Relaxed point defects in Al2SnBeN4 (Pmn21)

Each is one defect in a periodic cell, named by the atoms that it adds and removes. Nearby atoms may have rearranged, and its site needn't be the most stable one. Unless it was free, the lattice is the bulk crystal's, which may come from another functional.

One interstitial H atom (Al8Be4HN16Sn4, net moment 0.9 μB), relaxed in r2SCAN with the lattice free:
33
Lattice="0 5.5417 5.0613 6.2476 0.0146 -5.0766 12.4952 11.1419 -10.1839" pbc="T T T"
N 14.184 9.336 -10.816
N 15.63 12.017 -10.415
N 15.63 15.429 -8.468
N 13.865 13.032 -8.265
N 11.147 7.475 -8.25
N 12.511 10.297 -8.087
Al 10.968 9.262 -7.634
Be 12.491 12.169 -7.633
Al 14.044 14.818 -7.649
N 12.531 12.211 -5.835
N 7.936 3.63 -5.734
N 9.382 6.74 -5.696
N 10.828 9.322 -5.739
H 9.382 5.797 -5.321
Sn 6.289 4.74 -5.081
Al 7.773 7.562 -5.101
Be 9.382 10.149 -5.054
Al 10.993 12.969 -5.081
Sn 12.475 15.853 -5.111
N 4.846 1.91 -3.214
N 7.671 7.466 -3.229
N 9.382 10.022 -3.247
N 6.254 4.726 -2.995
Sn 9.382 12.021 -2.774
Al 4.703 3.672 -2.559
Al 7.815 9.229 -2.574
Sn 3.135 0.821 -2.518
Be 6.274 6.598 -2.541
N 4.582 3.615 -0.657
N 6.234 6.64 -0.743
Al 1.524 1.842 0.026
Al 4.744 7.548 -0.025
Be 3.135 3.935 0.116
